Relaxed structures from a DFT study of an adlayer of tmm on Al/Ru-terminated RuAl(110)

They can include metastable forms and reference structures, such as a clean host or a free molecule. Learned potentials proposed many of the starting structures, and made any amorphous part.

A slab (Al32C4H6Ru32), relaxed in rev-vdW-DF2 with the first 32 atoms held:
74
Lattice="10.3674 0 0 -3.4558 9.7744 0 0 0 25" pbc="T T F"
Ru 0.864 1.222 6
Al 3.456 1.222 6
Ru 6.048 1.222 6
Al 8.639 1.222 6
Al 0 3.665 6
Ru 2.592 3.665 6
Al 5.184 3.665 6
Ru 7.776 3.665 6
Ru -0.864 6.109 6
Al 1.728 6.109 6
Ru 4.32 6.109 6
Al 6.912 6.109 6
Al -1.728 8.553 6
Ru 0.864 8.553 6
Al 3.456 8.553 6
Ru 6.048 8.553 6
Al 0 0 8.116
Ru 2.592 0 8.116
Al 5.184 0 8.116
Ru 7.776 0 8.116
Ru -0.864 2.444 8.116
Al 1.728 2.444 8.116
Ru 4.32 2.444 8.116
Al 6.912 2.444 8.116
Al -1.728 4.887 8.116
Ru 0.864 4.887 8.116
Al 3.456 4.887 8.116
Ru 6.048 4.887 8.116
Ru -2.592 7.331 8.116
Al 0 7.331 8.116
Ru 2.592 7.331 8.116
Al 5.184 7.331 8.116
Ru 0.876 1.197 10.2
Ru 6.051 1.22 10.23
Al 8.645 1.242 10.206
Al 5.167 3.642 10.235
Al -0.013 3.651 10.208
Ru 2.589 3.669 10.23
Ru 7.76 3.685 10.202
Ru -0.848 6.1 10.209
Al 1.744 6.121 10.206
Ru 4.343 6.101 10.202
Al 6.929 6.134 10.209
Al -1.738 8.539 10.198
Al 3.446 8.535 10.208
Ru 0.836 8.556 10.2
Ru 6.033 8.565 10.209
Al 3.47 1.242 10.307
Al 1.682 2.442 12.24
Al 1.742 9.73 12.239
Al 0.008 0.017 12.333
Ru 9.479 2.448 12.309
Al 6.892 2.462 12.309
Al -1.733 4.904 12.345
Ru 0.842 4.916 12.281
Al 3.48 4.875 12.309
Ru 6.077 4.929 12.28
Al 0.013 7.344 12.333
Ru 2.604 7.309 12.309
Al 5.201 7.331 12.345
Ru -2.561 7.375 12.302
Ru 4.354 9.763 12.281
Ru 2.598 0.009 12.491
Ru 4.332 2.46 12.554
C 3.062 0.671 14.508
C 5.351 1.806 14.479
C 3.381 3.205 14.479
H 5.823 0.823 14.618
C 3.916 1.873 14.557
H 2.297 3.328 14.619
H 5.927 2.62 14.93
H 3.96 4.017 14.932
H 2.071 0.835 14.955
H 0.089 9.564 14.955

A slab (Al32C4H6Ru32), relaxed in rev-vdW-DF2 with the first 32 atoms held:
74
Lattice="10.3674 0 0 -3.4558 9.7744 0 0 0 25" pbc="T T F"
Ru 0.864 1.222 6
Al 3.456 1.222 6
Ru 6.048 1.222 6
Al 8.639 1.222 6
Al 0 3.665 6
Ru 2.592 3.665 6
Al 5.184 3.665 6
Ru 7.776 3.665 6
Ru -0.864 6.109 6
Al 1.728 6.109 6
Ru 4.32 6.109 6
Al 6.912 6.109 6
Al -1.728 8.553 6
Ru 0.864 8.553 6
Al 3.456 8.553 6
Ru 6.048 8.553 6
Al 0 0 8.116
Ru 2.592 0 8.116
Al 5.184 0 8.116
Ru 7.776 0 8.116
Ru -0.864 2.444 8.116
Al 1.728 2.444 8.116
Ru 4.32 2.444 8.116
Al 6.912 2.444 8.116
Al -1.728 4.887 8.116
Ru 0.864 4.887 8.116
Al 3.456 4.887 8.116
Ru 6.048 4.887 8.116
Ru -2.592 7.331 8.116
Al 0 7.331 8.116
Ru 2.592 7.331 8.116
Al 5.184 7.331 8.116
Ru 0.848 1.231 10.209
Al 3.438 1.198 10.21
Ru 6.024 1.23 10.202
Al 8.623 1.21 10.206
Ru 2.607 3.646 10.203
Al 0.013 3.68 10.208
Al 5.2 3.689 10.235
Ru 7.778 3.663 10.229
Ru -0.876 6.134 10.2
Al 1.722 6.09 10.206
Ru 4.315 6.11 10.229
Ru 0.878 8.541 10.209
Al -1.718 8.567 10.198
Al 3.465 8.57 10.208
Ru 6.075 8.55 10.2
Al 6.897 6.089 10.306
Al -1.684 4.89 12.239
Al 5.168 7.376 12.238
Al 5.164 0 12.344
Ru 7.761 0.022 12.308
Ru -0.842 2.417 12.282
Al 1.734 2.426 12.345
Ru 4.29 2.402 12.282
Al 6.888 2.456 12.309
Ru 0.886 4.882 12.309
Al 3.473 4.87 12.309
Al -0.008 7.313 12.333
Ru 2.557 7.343 12.282
Ru -0.897 9.729 12.302
Al 6.896 9.764 12.333
Ru 7.766 7.325 12.49
Ru 6.035 4.87 12.553
C 6.997 4.136 14.479
C 5.007 5.507 14.479
C 7.28 6.674 14.506
H 8.082 4.028 14.618
C 6.443 5.461 14.556
H 4.52 6.482 14.621
H 6.428 3.316 14.93
H 4.444 4.683 14.93
H 6.785 7.55 14.95
H -2.095 6.524 14.957

A slab (Al32C4H6Ru32), relaxed in rev-vdW-DF2 with the first 32 atoms held:
74
Lattice="10.3674 0 0 -3.4558 9.7744 0 0 0 25" pbc="T T F"
Ru 0.864 1.222 6
Al 3.456 1.222 6
Ru 6.048 1.222 6
Al 8.639 1.222 6
Al 0 3.665 6
Ru 2.592 3.665 6
Al 5.184 3.665 6
Ru 7.776 3.665 6
Ru -0.864 6.109 6
Al 1.728 6.109 6
Ru 4.32 6.109 6
Al 6.912 6.109 6
Al -1.728 8.553 6
Ru 0.864 8.553 6
Al 3.456 8.553 6
Ru 6.048 8.553 6
Al 0 0 8.116
Ru 2.592 0 8.116
Al 5.184 0 8.116
Ru 7.776 0 8.116
Ru -0.864 2.444 8.116
Al 1.728 2.444 8.116
Ru 4.32 2.444 8.116
Al 6.912 2.444 8.116
Al -1.728 4.887 8.116
Ru 0.864 4.887 8.116
Al 3.456 4.887 8.116
Ru 6.048 4.887 8.116
Ru -2.592 7.331 8.116
Al 0 7.331 8.116
Ru 2.592 7.331 8.116
Al 5.184 7.331 8.116
Ru 0.854 1.228 10.205
Al 3.454 1.225 10.211
Ru 6.048 1.22 10.207
Al 8.645 1.225 10.232
Ru 2.573 3.676 10.216
Al 5.173 3.667 10.214
Ru 7.765 3.659 10.192
Ru -0.856 6.11 10.206
Al 1.728 6.097 10.241
Ru 4.32 6.112 10.2
Al 6.906 6.126 10.233
Al -1.742 8.552 10.229
Ru 0.874 8.563 10.18
Al 3.459 8.552 10.233
Ru 6.05 8.554 10.21
Al -0.002 3.667 10.257
Al 8.595 4.889 12.191
Al 0.018 7.375 12.229
Ru 2.601 0.004 12.297
Ru 7.781 0.017 12.307
Al 1.778 2.426 12.281
Ru 4.346 2.43 12.302
Al 6.941 2.451 12.322
Al 3.451 4.869 12.317
Ru 5.996 4.895 12.298
Ru 2.598 7.304 12.307
Al 5.181 7.352 12.323
Al -3.447 9.759 12.325
Al 1.738 9.755 12.34
Ru -0.805 2.472 12.407
Ru -2.576 7.286 12.391
Ru 0.858 4.897 12.6
C -0.171 3.7 14.232
C -1.856 5.686 14.178
H 9.287 2.987 14.283
C -0.474 5.119 14.37
C 0.678 5.942 14.581
H -1.91 6.729 14.552
H 7.745 5.09 14.694
H 0.527 7.012 14.758
H 0.629 3.327 14.88
H 1.523 5.525 15.134

A slab (Al32C4H6Ru32), relaxed in rev-vdW-DF2 with the first 32 atoms held:
74
Lattice="10.3674 0 0 -3.4558 9.7744 0 0 0 25" pbc="T T F"
Ru 0.864 1.222 6
Al 3.456 1.222 6
Ru 6.048 1.222 6
Al 8.639 1.222 6
Al 0 3.665 6
Ru 2.592 3.665 6
Al 5.184 3.665 6
Ru 7.776 3.665 6
Ru -0.864 6.109 6
Al 1.728 6.109 6
Ru 4.32 6.109 6
Al 6.912 6.109 6
Al -1.728 8.553 6
Ru 0.864 8.553 6
Al 3.456 8.553 6
Ru 6.048 8.553 6
Al 0 0 8.116
Ru 2.592 0 8.116
Al 5.184 0 8.116
Ru 7.776 0 8.116
Ru -0.864 2.444 8.116
Al 1.728 2.444 8.116
Ru 4.32 2.444 8.116
Al 6.912 2.444 8.116
Al -1.728 4.887 8.116
Ru 0.864 4.887 8.116
Al 3.456 4.887 8.116
Ru 6.048 4.887 8.116
Ru -2.592 7.331 8.116
Al 0 7.331 8.116
Ru 2.592 7.331 8.116
Al 5.184 7.331 8.116
Ru 0.863 1.227 10.226
Ru 6.05 1.246 10.188
Al 8.633 1.205 10.23
Al -0.007 3.671 10.205
Ru 2.587 3.664 10.226
Al 5.172 3.672 10.218
Ru 7.776 3.672 10.202
Ru -0.869 6.106 10.202
Al 1.742 6.121 10.23
Ru 4.321 6.109 10.215
Al 6.91 6.11 10.209
Ru 0.842 8.542 10.188
Al 3.464 8.547 10.233
Al -1.738 8.561 10.217
Ru 6.047 8.552 10.215
Al 3.438 1.234 10.264
Al 5.178 0.004 12.11
Ru -0.826 2.438 12.293
Al 1.773 2.412 12.316
Al 6.967 2.44 12.306
Al -1.716 4.879 12.342
Ru 0.883 4.853 12.293
Al 3.466 4.907 12.339
Ru 6.062 4.875 12.298
Ru -2.574 7.323 12.298
Al 0.023 7.28 12.307
Al 5.214 7.31 12.318
Al 6.896 9.759 12.339
Ru 4.384 2.456 12.425
Ru 2.616 7.358 12.376
Ru -0.855 9.709 12.425
Ru 4.303 9.743 12.376
C 2.445 9.274 14.028
C 4.698 0.353 14.337
H 2.328 8.239 14.433
H 3.384 9.728 14.43
C 4.867 1.781 14.484
C -0.051 9.494 14.481
H 5.86 2.093 14.825
H -0.014 8.454 14.825
H 2.665 0.314 15.034
H 4.062 2.284 15.036

A slab (Al32C4H6Ru32), relaxed in rev-vdW-DF2 with the first 32 atoms held:
74
Lattice="10.3674 0 0 -3.4558 9.7744 0 0 0 25" pbc="T T F"
Ru 0.864 1.222 6
Al 3.456 1.222 6
Ru 6.048 1.222 6
Al 8.639 1.222 6
Al 0 3.665 6
Ru 2.592 3.665 6
Al 5.184 3.665 6
Ru 7.776 3.665 6
Ru -0.864 6.109 6
Al 1.728 6.109 6
Ru 4.32 6.109 6
Al 6.912 6.109 6
Al -1.728 8.553 6
Ru 0.864 8.553 6
Al 3.456 8.553 6
Ru 6.048 8.553 6
Al 0 0 8.116
Ru 2.592 0 8.116
Al 5.184 0 8.116
Ru 7.776 0 8.116
Ru -0.864 2.444 8.116
Al 1.728 2.444 8.116
Ru 4.32 2.444 8.116
Al 6.912 2.444 8.116
Al -1.728 4.887 8.116
Ru 0.864 4.887 8.116
Al 3.456 4.887 8.116
Ru 6.048 4.887 8.116
Ru -2.592 7.331 8.116
Al 0 7.331 8.116
Ru 2.592 7.331 8.116
Al 5.184 7.331 8.116
Ru 0.87 1.224 10.202
Al 3.458 1.22 10.209
Ru 6.047 1.221 10.216
Al 8.626 1.21 10.23
Al 0.008 3.659 10.204
Ru 2.591 3.659 10.202
Al 5.196 3.659 10.218
Ru 7.781 3.667 10.226
Ru -0.863 6.103 10.226
Al 1.735 6.125 10.23
Ru 4.318 6.085 10.188
Al -1.717 8.543 10.216
Ru 0.865 8.553 10.216
Al 3.448 8.558 10.234
Ru 6.07 8.564 10.188
Al 6.93 6.097 10.264
Al 5.191 7.327 12.109
Ru 2.574 0.006 12.297
Al 5.153 0.021 12.318
Al 10.344 0.052 12.307
Al 6.903 2.423 12.339
Al 1.717 2.45 12.342
Ru 4.307 2.455 12.298
Ru 9.486 2.478 12.293
Ru 0.826 4.891 12.293
Al 3.401 4.89 12.306
Al 8.594 4.92 12.316
Al 0.017 7.345 12.339
Ru 5.983 4.875 12.426
Ru -2.6 7.397 12.426
Ru 2.61 7.362 12.377
Ru 4.295 9.747 12.377
C 4.463 7.83 14.027
C 5.664 6.976 14.337
H 3.522 7.377 14.427
H 4.579 8.866 14.431
C 5.496 5.547 14.485
C 6.959 7.608 14.481
H 4.502 5.235 14.824
H 6.923 8.648 14.826
H 6.301 5.047 15.039
H 7.697 7.013 15.035

A slab (Al32C8H12Ru32), relaxed in rev-vdW-DF2 with the first 32 atoms held:
84
Lattice="10.3674 0 0 -3.4558 9.7744 0 0 0 25" pbc="T T F"
Ru 0.864 1.222 6
Al 3.456 1.222 6
Ru 6.048 1.222 6
Al 8.639 1.222 6
Al 0 3.665 6
Ru 2.592 3.665 6
Al 5.184 3.665 6
Ru 7.776 3.665 6
Ru -0.864 6.109 6
Al 1.728 6.109 6
Ru 4.32 6.109 6
Al 6.912 6.109 6
Al -1.728 8.553 6
Ru 0.864 8.553 6
Al 3.456 8.553 6
Ru 6.048 8.553 6
Al 0 0 8.116
Ru 2.592 0 8.116
Al 5.184 0 8.116
Ru 7.776 0 8.116
Ru -0.864 2.444 8.116
Al 1.728 2.444 8.116
Ru 4.32 2.444 8.116
Al 6.912 2.444 8.116
Al -1.728 4.887 8.116
Ru 0.864 4.887 8.116
Al 3.456 4.887 8.116
Ru 6.048 4.887 8.116
Ru -2.592 7.331 8.116
Al 0 7.331 8.116
Ru 2.592 7.331 8.116
Al 5.184 7.331 8.116
Ru 0.882 1.204 10.231
Ru 6.096 1.195 10.204
Al 3.481 1.256 10.203
Al 8.676 1.273 10.248
Al 5.162 3.634 10.181
Ru 2.552 3.702 10.204
Ru 7.753 3.675 10.232
Ru -0.816 6.082 10.204
Ru 4.338 6.091 10.231
Al 6.937 6.144 10.203
Al 1.764 6.16 10.248
Al -1.75 8.521 10.181
Ru 0.842 8.563 10.232
Ru 6.007 8.589 10.204
Al -0.041 3.607 10.266
Al 3.415 8.494 10.266
Al 10.305 0.031 12.318
Al 5.136 0.052 12.256
Al 1.797 2.414 12.256
Al 6.963 2.392 12.318
Ru 4.359 2.496 12.302
Ru 6.018 4.842 12.253
Al 3.394 4.918 12.318
Al 8.591 4.939 12.256
Al 0.051 7.28 12.318
Al 5.253 7.301 12.255
Ru -2.552 7.384 12.302
Ru -0.894 9.73 12.253
Ru 0.817 4.814 12.364
Ru 4.272 9.702 12.364
Ru -0.845 2.469 12.582
Ru 2.611 7.356 12.582
C 0.152 1.797 14.502
C 8.569 3.208 14.501
C 0.499 4.335 14.472
C 3.608 6.684 14.502
C 1.656 8.093 14.501
C 3.953 9.222 14.473
H 1.236 1.661 14.624
C -0.364 3.138 14.56
H 8.101 4.196 14.623
H 4.692 6.549 14.624
C 3.091 8.024 14.561
H 1.187 9.08 14.623
H 6.937 0.333 14.924
H 1.492 4.166 14.914
H 0.028 5.221 14.923
H 4.946 9.054 14.915
H 9.936 1.002 14.977
H 7.994 2.408 14.978
H 3.026 5.888 14.976
H 1.083 7.292 14.977

A slab (Al32C8H12Ru32), relaxed in rev-vdW-DF2 with the first 32 atoms held:
84
Lattice="10.3674 0 0 -3.4558 9.7744 0 0 0 25" pbc="T T F"
Ru 0.864 1.222 6
Al 3.456 1.222 6
Ru 6.048 1.222 6
Al 8.639 1.222 6
Al 0 3.665 6
Ru 2.592 3.665 6
Al 5.184 3.665 6
Ru 7.776 3.665 6
Ru -0.864 6.109 6
Al 1.728 6.109 6
Ru 4.32 6.109 6
Al 6.912 6.109 6
Al -1.728 8.553 6
Ru 0.864 8.553 6
Al 3.456 8.553 6
Ru 6.048 8.553 6
Al 0 0 8.116
Ru 2.592 0 8.116
Al 5.184 0 8.116
Ru 7.776 0 8.116
Ru -0.864 2.444 8.116
Al 1.728 2.444 8.116
Ru 4.32 2.444 8.116
Al 6.912 2.444 8.116
Al -1.728 4.887 8.116
Ru 0.864 4.887 8.116
Al 3.456 4.887 8.116
Ru 6.048 4.887 8.116
Ru -2.592 7.331 8.116
Al 0 7.331 8.116
Ru 2.592 7.331 8.116
Al 5.184 7.331 8.116
Ru 0.88 1.198 10.213
Ru 6.053 1.227 10.224
Al 8.65 1.235 10.169
Ru 7.749 3.662 10.18
Ru -0.841 6.096 10.191
Al 1.742 6.123 10.23
Ru 4.339 6.107 10.202
Al 6.918 6.139 10.217
Al -1.748 8.525 10.218
Al 3.45 8.538 10.213
Ru 0.845 8.574 10.182
Ru 6.04 8.564 10.218
Al 3.476 1.26 10.301
Al -0.015 3.628 10.267
Ru 2.562 3.679 10.251
Al 5.153 3.66 10.259
Al 8.642 4.851 12.141
Al 1.671 2.451 12.24
Al 1.789 9.735 12.234
Ru 7.866 0.073 12.266
Al 6.838 2.509 12.287
Al 3.502 4.885 12.311
Ru 6.07 4.985 12.303
Ru 2.607 7.326 12.315
Al 0.012 7.376 12.252
Al 5.17 7.386 12.33
Al -3.38 9.729 12.33
Ru 0.842 4.962 12.431
Ru -2.572 7.292 12.376
Ru 2.643 0.008 12.454
Ru 9.441 2.379 12.459
Ru 4.304 2.447 12.571
C 8.258 5.582 14.085
C -0.844 4.769 14.291
C -1.002 3.31 14.434
C 3.16 0.53 14.499
C 5.376 1.82 14.481
C 3.314 3.071 14.508
C 0.406 5.428 14.53
H -1.992 6.626 14.456
H 5.919 0.873 14.605
C 3.94 1.781 14.563
H 2.227 3.098 14.648
H 7.388 5.109 14.576
H 0.368 6.478 14.84
H 8.404 3.032 14.889
H 0.241 9.449 14.935
H 2.163 0.627 14.956
H 5.884 2.668 14.95
H -0.17 2.846 14.984
H 3.825 3.923 14.966
H 1.159 4.857 15.086

A slab (Al32C8H12Ru32), relaxed in rev-vdW-DF2 with the first 32 atoms held:
84
Lattice="10.3674 0 0 -3.4558 9.7744 0 0 0 25" pbc="T T F"
Ru 0.864 1.222 6
Al 3.456 1.222 6
Ru 6.048 1.222 6
Al 8.639 1.222 6
Al 0 3.665 6
Ru 2.592 3.665 6
Al 5.184 3.665 6
Ru 7.776 3.665 6
Ru -0.864 6.109 6
Al 1.728 6.109 6
Ru 4.32 6.109 6
Al 6.912 6.109 6
Al -1.728 8.553 6
Ru 0.864 8.553 6
Al 3.456 8.553 6
Ru 6.048 8.553 6
Al 0 0 8.116
Ru 2.592 0 8.116
Al 5.184 0 8.116
Ru 7.776 0 8.116
Ru -0.864 2.444 8.116
Al 1.728 2.444 8.116
Ru 4.32 2.444 8.116
Al 6.912 2.444 8.116
Al -1.728 4.887 8.116
Ru 0.864 4.887 8.116
Al 3.456 4.887 8.116
Ru 6.048 4.887 8.116
Ru -2.592 7.331 8.116
Al 0 7.331 8.116
Ru 2.592 7.331 8.116
Al 5.184 7.331 8.116
Ru 0.852 1.242 10.212
Al 3.447 1.228 10.21
Ru 6.042 1.215 10.196
Al 8.628 1.212 10.22
Al 0.016 3.689 10.213
Ru 2.606 3.653 10.208
Ru 7.787 3.676 10.209
Ru -0.879 6.138 10.189
Al 1.723 6.095 10.17
Ru 4.318 6.101 10.247
Ru 0.857 8.537 10.197
Al -1.742 8.577 10.195
Ru 6.041 8.56 10.216
Al 5.189 3.665 10.268
Al 6.894 6.096 10.302
Al 3.453 8.542 10.268
Al 6.909 2.483 12.23
Al -1.645 4.891 12.23
Al 5.143 7.367 12.237
Al 1.721 9.74 12.201
Ru 2.526 0.024 12.277
Ru -0.82 2.425 12.278
Al 1.729 2.503 12.334
Al 3.535 4.794 12.308
Ru 0.935 4.975 12.294
Al -0.074 7.368 12.294
Al 6.902 9.76 12.342
Ru 4.296 2.301 12.373
Ru 2.505 7.297 12.43
Ru 7.792 0.055 12.453
Ru 7.751 7.33 12.471
Ru 6.093 4.876 12.558
C 5.029 0.793 14.193
C 2.767 9.644 14.326
C 7.166 4.183 14.446
C 2.462 8.199 14.402
C 5.127 5.458 14.515
C 7.348 6.729 14.509
C 7.539 0.354 14.604
H 5.243 1.802 14.58
H 8.258 4.118 14.567
C 6.561 5.482 14.554
H 4.153 0.374 14.71
H 4.607 6.407 14.668
H 1.475 7.999 14.841
H 6.645 3.349 14.924
H 7.656 1.378 14.966
H 4.609 4.608 14.973
H -2.026 6.621 14.969
H 3.234 7.646 14.957
H 6.814 7.583 14.955
H 4.767 9.421 15.088

A slab (Al32C8H12Ru32), relaxed in rev-vdW-DF2 with the first 32 atoms held:
84
Lattice="10.3674 0 0 -3.4558 9.7744 0 0 0 25" pbc="T T F"
Ru 0.864 1.222 6
Al 3.456 1.222 6
Ru 6.048 1.222 6
Al 8.639 1.222 6
Al 0 3.665 6
Ru 2.592 3.665 6
Al 5.184 3.665 6
Ru 7.776 3.665 6
Ru -0.864 6.109 6
Al 1.728 6.109 6
Ru 4.32 6.109 6
Al 6.912 6.109 6
Al -1.728 8.553 6
Ru 0.864 8.553 6
Al 3.456 8.553 6
Ru 6.048 8.553 6
Al 0 0 8.116
Ru 2.592 0 8.116
Al 5.184 0 8.116
Ru 7.776 0 8.116
Ru -0.864 2.444 8.116
Al 1.728 2.444 8.116
Ru 4.32 2.444 8.116
Al 6.912 2.444 8.116
Al -1.728 4.887 8.116
Ru 0.864 4.887 8.116
Al 3.456 4.887 8.116
Ru 6.048 4.887 8.116
Ru -2.592 7.331 8.116
Al 0 7.331 8.116
Ru 2.592 7.331 8.116
Al 5.184 7.331 8.116
Ru 0.882 1.199 10.188
Ru 6.048 1.225 10.24
Al 8.63 1.228 10.22
Al -0.012 3.638 10.201
Ru 2.584 3.665 10.224
Ru 7.76 3.681 10.223
Ru -0.837 6.092 10.229
Al 1.762 6.138 10.22
Ru 4.344 6.077 10.175
Al 6.956 6.118 10.239
Al -1.723 8.524 10.193
Al 3.446 8.548 10.229
Ru 0.844 8.555 10.213
Ru 6.06 8.573 10.174
Al 3.469 1.242 10.308
Al 5.171 3.634 10.277
Al 5.205 7.343 12.092
Al 1.664 2.437 12.238
Al 1.721 9.753 12.241
Al -0.015 0.048 12.276
Al 6.853 2.462 12.328
Ru 9.458 2.457 12.301
Ru 0.829 4.919 12.263
Al 3.461 4.878 12.281
Al 8.62 4.913 12.315
Al 0.045 7.341 12.346
Ru 6.05 4.966 12.385
Ru 2.631 7.342 12.381
Ru -2.558 7.427 12.399
Ru 4.328 9.751 12.37
Ru -0.873 9.743 12.47
Ru 4.265 2.44 12.582
C 4.547 7.927 14.013
C 5.784 7.119 14.313
C 3.113 3.049 14.444
C 5.664 5.681 14.448
H 3.626 7.441 14.422
H 4.632 8.969 14.415
C 3.052 0.515 14.499
C 7.051 7.796 14.46
C 3.793 1.788 14.566
C 5.224 1.873 14.556
H 2.018 3.036 14.555
H 5.789 0.945 14.716
H 4.69 5.365 14.836
H 6.981 8.843 14.78
H 3.556 3.922 14.929
H 0.156 9.449 14.934
H 2.049 0.584 14.954
H 5.697 2.751 15.004
H 6.498 5.213 14.991
H -2.555 7.242 15.026

A slab (Al32C12H18Ru32), relaxed in rev-vdW-DF2 with the first 32 atoms held:
94
Lattice="10.3674 0 0 -3.4558 9.7744 0 0 0 25" pbc="T T F"
Ru 0.864 1.222 6
Al 3.456 1.222 6
Ru 6.048 1.222 6
Al 8.639 1.222 6
Al 0 3.665 6
Ru 2.592 3.665 6
Al 5.184 3.665 6
Ru 7.776 3.665 6
Ru -0.864 6.109 6
Al 1.728 6.109 6
Ru 4.32 6.109 6
Al 6.912 6.109 6
Al -1.728 8.553 6
Ru 0.864 8.553 6
Al 3.456 8.553 6
Ru 6.048 8.553 6
Al 0 0 8.116
Ru 2.592 0 8.116
Al 5.184 0 8.116
Ru 7.776 0 8.116
Ru -0.864 2.444 8.116
Al 1.728 2.444 8.116
Ru 4.32 2.444 8.116
Al 6.912 2.444 8.116
Al -1.728 4.887 8.116
Ru 0.864 4.887 8.116
Al 3.456 4.887 8.116
Ru 6.048 4.887 8.116
Ru -2.592 7.331 8.116
Al 0 7.331 8.116
Ru 2.592 7.331 8.116
Al 5.184 7.331 8.116
Ru 0.896 1.216 10.182
Al 3.493 1.232 10.248
Ru 6.057 1.215 10.226
Al 8.645 1.235 10.208
Al -0.002 3.658 10.178
Ru 2.586 3.657 10.224
Ru 7.766 3.695 10.182
Ru -0.871 6.093 10.195
Ru 4.321 6.099 10.216
Al 6.913 6.127 10.209
Al -1.739 8.523 10.23
Ru 0.86 8.548 10.236
Ru 6.036 8.561 10.192
Al 5.174 3.64 10.301
Al 1.734 6.121 10.294
Al 3.442 8.551 10.265
Al -0.006 0.021 12.196
Al 6.986 2.443 12.184
Al 3.453 4.868 12.207
Al -0.073 7.315 12.198
Al 5.129 7.31 12.234
Al 1.767 2.447 12.303
Ru -0.819 2.522 12.264
Al -1.732 4.898 12.314
Ru -0.97 9.749 12.343
Al 1.761 9.764 12.268
Ru 7.92 0.042 12.375
Ru 7.701 7.277 12.441
Ru 6.089 4.832 12.481
Ru 0.81 4.896 12.461
Ru 4.334 2.403 12.559
Ru 2.582 7.32 12.554
C 5.957 9.495 14.206
C -3.066 8.795 14.303
C -1.879 9.678 14.327
C 5.35 1.515 14.406
H 6.427 1.306 14.508
C 4.928 2.882 14.542
C 5.886 4.003 14.469
C 1.048 5.607 14.489
C 3.454 6.559 14.484
C 2.027 6.712 14.535
C 1.648 8.091 14.468
C 3.497 2.998 14.555
H 3.873 5.566 14.63
C 7.399 7.398 14.6
H 0.587 8.327 14.592
H 9.457 0.686 14.733
H 5.174 8.867 14.652
H 1.347 0.878 14.782
H 6.877 3.714 14.848
H 3.046 3.964 14.767
H 4.717 0.776 14.901
H 0.07 5.922 14.885
H -1.027 9.215 14.856
H 2.94 2.169 14.999
H 1.365 4.704 15.033
H 5.556 4.909 15.004
H 6.517 6.894 14.999
H 4.05 7.329 14.983
H 2.316 8.798 14.964
H -2.032 7.061 15.061

A slab (Al32C12H18Ru32), relaxed in rev-vdW-DF2 with the first 32 atoms held:
94
Lattice="10.3674 0 0 -3.4558 9.7744 0 0 0 25" pbc="T T F"
Ru 0.864 1.222 6
Al 3.456 1.222 6
Ru 6.048 1.222 6
Al 8.639 1.222 6
Al 0 3.665 6
Ru 2.592 3.665 6
Al 5.184 3.665 6
Ru 7.776 3.665 6
Ru -0.864 6.109 6
Al 1.728 6.109 6
Ru 4.32 6.109 6
Al 6.912 6.109 6
Al -1.728 8.553 6
Ru 0.864 8.553 6
Al 3.456 8.553 6
Ru 6.048 8.553 6
Al 0 0 8.116
Ru 2.592 0 8.116
Al 5.184 0 8.116
Ru 7.776 0 8.116
Ru -0.864 2.444 8.116
Al 1.728 2.444 8.116
Ru 4.32 2.444 8.116
Al 6.912 2.444 8.116
Al -1.728 4.887 8.116
Ru 0.864 4.887 8.116
Al 3.456 4.887 8.116
Ru 6.048 4.887 8.116
Ru -2.592 7.331 8.116
Al 0 7.331 8.116
Ru 2.592 7.331 8.116
Al 5.184 7.331 8.116
Ru 0.868 1.212 10.202
Ru 6.049 1.213 10.205
Al 8.633 1.218 10.196
Al 3.48 1.256 10.199
Ru 2.585 3.665 10.209
Ru 7.774 3.681 10.231
Ru -0.852 6.104 10.203
Al 1.727 6.104 10.2
Ru 4.332 6.109 10.231
Al -1.742 8.534 10.171
Ru 0.852 8.551 10.203
Ru 6.038 8.563 10.2
Al 5.173 3.649 10.292
Al -0.002 3.661 10.27
Al 6.906 6.102 10.299
Al 3.45 8.546 10.268
Al 5.204 0.012 12.225
Al 1.74 2.466 12.223
Al 6.833 2.506 12.222
Al 3.551 4.834 12.233
Al -1.661 4.89 12.237
Al 5.154 7.399 12.225
Ru -0.883 9.74 12.211
Al -0.051 7.336 12.297
Al -3.433 9.743 12.297
Ru 7.83 0.105 12.433
Ru -0.809 2.398 12.416
Ru 0.945 4.973 12.436
Ru 2.528 7.37 12.43
Ru 4.202 2.259 12.498
Ru -2.6 7.358 12.451
Ru 6.095 4.936 12.579
C 6.342 0.017 14.299
C 5.22 1.05 14.269
C 2.647 2.741 14.262
C 1.324 3.494 14.31
C 2.465 8.371 14.344
C 0.106 2.654 14.354
C 7.214 4.388 14.469
C 5.135 5.592 14.521
C 7.327 6.926 14.517
C 7.692 0.389 14.591
H 8.305 4.401 14.581
C 1.273 4.894 14.598
C 6.566 5.663 14.557
H 5.582 1.981 14.728
H 3.424 3.348 14.742
H 4.589 6.53 14.659
H 0.294 1.667 14.802
H 2.544 1.794 14.812
H 1.469 8.241 14.795
H 4.371 0.674 14.859
H -0.724 3.148 14.886
H 3.198 7.744 14.878
H 7.884 1.396 14.968
H 6.756 3.535 14.978
H 4.661 4.745 15.024
H 2.178 5.378 14.973
H -2.056 6.841 15.002
H 6.769 7.768 14.956
H 0.355 5.271 15.064
H 4.873 9.399 15.052
